Relaxed structures from a DFT study of cleavage through a sheet of Au on Al sites in the (111) plane of Al (Fm-3m); 3.63 Au per nm² or 1 per 4 primitive cells of the plane, neutral cell, cut between atomic planes 2.30 Å apart

They can include metastable forms, forms that only their symmetry keeps from distorting, and reference structures, such as a clean host or a free molecule. Many lattices were held, and may come from another functional. Learned potentials proposed many of the starting structures, and made any amorphous part.

A slab (27 Al and 1 Au atoms), relaxed in r2SCAN with the first 4 atoms held:
28
Lattice="5.6401 0 0 2.82 4.8844 0 0 0 26.3" pbc="T T F"
Al 1.407 0.812 13.158
Al 4.227 0.812 13.158
Al 2.817 3.255 13.158
Al 5.637 3.255 13.158
Al 1.407 0.812 6.201
Al 4.227 0.813 6.203
Al 2.818 3.254 6.203
Al 5.636 3.254 6.203
Al 2.817 1.626 8.534
Al 5.637 1.626 8.534
Al 4.227 4.069 8.534
Al 7.047 4.069 8.532
Al 4.227 2.441 10.844
Al 7.047 2.442 10.846
Al 5.638 4.882 10.846
Al 8.456 4.882 10.846
Al 2.816 1.626 15.492
Al 5.638 1.626 15.492
Al 4.227 4.07 15.492
Al 7.047 4.069 15.47
Al 4.227 2.441 17.765
Al 7.047 2.458 17.778
Al 5.652 4.874 17.778
Al 8.442 4.874 17.778
Au 1.407 0.812 20.015
Al 4.227 0.819 20.119
Al 2.823 3.251 20.119
Al 5.631 3.251 20.119

A periodic cell of the crystal with a sheet of the guest (Al27Au), relaxed in r2SCAN with its height free:
{"group": "R-3m", "cell": {"a": 5.64, "c": 48.372}, "sites": [["Al", "6c", 0, 0, 0.1429], ["Al", "6c", 0, 0, 0.2856], ["Al", "6c", 0, 0, 0.4288], ["Al", "9e", 0, 0.5, 0], ["Al", "18h", 0.0002, 0.5001, 0.8571], ["Al", "18h", 0.0004, 0.5002, 0.5717], ["Al", "18h", 0.003, 0.5015, 0.2858], ["Au", "3a", 0, 0, 0]]}
